Relaxed point defects in Ca2C3 (C2/m)

Each is one defect in a periodic cell, named by the atoms that it adds and removes. Nearby atoms may have rearranged, and its site needn't be the most stable one. Unless it was free, the lattice is the bulk crystal's, which may come from another functional.

One C vacancy (C35Ca24), loosely relaxed in r2SCAN+rVV10:
59
Lattice="-4.3968 -7.8882 -4.7716 4.3968 -7.8882 4.7716 -1.9023 0 10.4191" pbc="T T T"
Ca -2.16 -10.515 -1.268
Ca -2.163 -5.253 -1.263
Ca -4.784 -7.891 -0.99
C -2.071 -7.889 -0.917
C -0.002 -5.242 0.002
C -2.679 -7.891 0.268
C -0.591 -10.54 1.188
C -0.598 -5.245 1.193
C -3.309 -7.892 1.444
Ca -0.504 -13.178 1.474
Ca -0.508 -7.892 1.49
Ca -0.494 -2.625 1.473
Ca -3.185 -10.523 1.717
Ca -3.185 -5.264 1.714
Ca 2.239 -7.877 3.473
Ca -0.433 -10.522 3.709
Ca -0.435 -5.254 3.713
C 2.303 -10.533 3.772
C 2.29 -5.236 3.766
C -0.363 -13.153 4.004
Ca -3.125 -7.889 3.992
C -0.372 -7.888 4.011
C -0.361 -2.628 4.023
C -3.06 -10.496 4.239
C -3.079 -5.286 4.23
C 1.741 -10.505 4.975
C 1.732 -5.267 4.973
C -5.893 -7.898 5.113
C -0.95 -13.146 5.201
C -0.951 -7.888 5.209
C -0.952 -2.632 5.217
C 3.99 -7.877 5.3
C -3.634 -10.511 5.445
C -3.643 -5.272 5.442
C 1.178 -10.49 6.187
C 1.158 -5.282 6.179
C -1.54 -13.151 6.396
C -1.53 -7.888 6.407
Ca 1.225 -7.891 6.426
C -1.539 -2.625 6.414
C -4.205 -5.244 6.645
C -4.192 -10.54 6.651
Ca -1.462 -10.525 6.699
Ca -1.469 -5.257 6.712
Ca -4.143 -7.903 6.944
Ca 1.285 -10.511 8.698
Ca 1.283 -5.255 8.704
Ca -1.407 -13.153 8.941
Ca -1.392 -7.883 8.927
Ca -1.401 -2.602 8.949
C 1.407 -7.886 8.973
C -1.304 -10.532 9.225
C -1.311 -5.238 9.229
C 0.778 -7.887 10.15
C -1.899 -10.535 10.416
C 0.17 -7.889 11.335
Ca 2.88 -7.884 11.412
Ca 0.258 -10.522 11.688
Ca 0.258 -5.262 11.682

One C vacancy (C35Ca24, charge +2), loosely relaxed in r2SCAN+rVV10:
59
Lattice="-4.3968 -7.8882 -4.7716 4.3968 -7.8882 4.7716 -1.9023 0 10.4191" pbc="T T T"
Ca -2.163 -10.519 -1.265
Ca -2.157 -5.253 -1.263
Ca -4.82 -7.884 -1.078
C -2.093 -7.887 -1.003
C -2.682 -7.888 0.189
C -0.593 -10.509 1.172
C -0.594 -5.266 1.174
C -3.285 -7.889 1.378
Ca -0.507 -7.89 1.432
Ca -0.503 -13.07 1.485
Ca -0.498 -2.712 1.487
Ca -3.193 -10.523 1.698
Ca -3.186 -5.261 1.696
Ca 2.127 -7.882 3.456
Ca -0.425 -10.513 3.71
Ca -0.419 -5.254 3.704
C 2.339 -10.502 3.756
C 2.341 -5.269 3.755
Ca -2.965 -7.885 3.865
C -0.366 -13.147 4.014
C -0.373 -7.886 3.988
C -0.367 -2.621 4.017
C -3.087 -10.449 4.223
C -3.086 -5.324 4.225
C 1.761 -10.484 4.953
C 1.762 -5.291 4.952
C -0.947 -13.159 5.212
C -0.925 -7.889 5.2
C -0.952 -2.62 5.214
C -3.652 -10.464 5.434
C -3.652 -5.311 5.435
C -6.268 -7.885 5.491
C 3.922 -7.889 5.774
C 1.19 -10.477 6.158
C 1.194 -5.306 6.158
C -1.528 -13.162 6.414
C -1.499 -7.893 6.398
C -1.527 -2.626 6.419
Ca 1.167 -7.892 6.514
C -4.228 -10.5 6.63
C -4.224 -5.277 6.634
Ca -1.462 -10.523 6.676
Ca -1.461 -5.269 6.679
Ca -4.035 -7.892 6.922
Ca 1.298 -10.52 8.695
Ca 1.301 -5.253 8.693
Ca -1.402 -13.042 8.928
Ca -1.372 -7.885 8.933
Ca -1.395 -2.738 8.928
C 1.412 -7.887 9.018
C -1.293 -10.506 9.214
C -1.294 -5.274 9.215
C 0.779 -7.889 10.19
C -1.894 -10.507 10.404
C -1.895 -5.272 10.404
Ca 2.928 -7.893 11.334
C 0.198 -7.891 11.386
Ca 0.274 -10.524 11.657
Ca 0.27 -5.259 11.661

One C vacancy (C35Ca24, charge +1, atomic moments summing to 0.4 μB), relaxed in r2SCAN+rVV10:
59
Lattice="-4.3968 -7.8882 -4.7716 4.3968 -7.8882 4.7716 -1.9023 0 10.4191" pbc="T T T"
Ca -2.153 -10.512 -1.277
Ca -2.154 -5.254 -1.275
Ca -4.8 -7.886 -1.025
C -2.08 -7.886 -0.965
C -2.679 -7.888 0.225
C -0.587 -10.526 1.169
C -0.59 -5.252 1.171
C -3.303 -7.89 1.403
Ca -0.498 -13.117 1.459
Ca -0.507 -7.891 1.459
Ca -0.492 -2.667 1.457
Ca -3.182 -10.519 1.697
Ca -3.179 -5.264 1.696
Ca 2.202 -7.883 3.464
Ca -0.424 -10.514 3.695
Ca -0.429 -5.253 3.698
C 2.321 -10.524 3.751
C 2.317 -5.245 3.751
Ca -3.063 -7.884 3.932
C -0.362 -13.157 3.988
C -0.367 -7.885 3.99
C -0.359 -2.612 3.993
C -3.058 -10.486 4.222
C -3.064 -5.29 4.221
C 1.753 -10.498 4.952
C -5.935 -7.89 5.026
C 1.748 -5.274 4.952
C -0.941 -13.163 5.189
C -0.942 -7.887 5.191
C -0.942 -2.613 5.192
C 4.076 -7.882 5.268
C -3.632 -10.502 5.427
C -3.635 -5.278 5.428
C 1.184 -10.483 6.161
C 1.178 -5.293 6.159
C -1.524 -13.166 6.388
C -1.516 -7.89 6.391
C -1.522 -2.617 6.393
Ca 1.181 -7.891 6.45
C -4.205 -10.528 6.626
C -4.208 -5.254 6.627
Ca -1.452 -10.522 6.679
Ca -1.456 -5.262 6.684
Ca -4.096 -7.894 6.904
Ca 1.298 -10.51 8.682
Ca 1.298 -5.26 8.684
Ca -1.393 -13.099 8.926
Ca -1.369 -7.885 8.921
Ca -1.388 -2.668 8.927
C 1.415 -7.887 8.973
C -1.293 -10.521 9.209
C -1.297 -5.252 9.21
C 0.802 -7.888 10.156
C -1.892 -10.522 10.398
C -1.894 -5.253 10.4
C 0.201 -7.889 11.346
Ca 2.909 -7.89 11.466
Ca 0.268 -10.522 11.659
Ca 0.267 -5.261 11.657
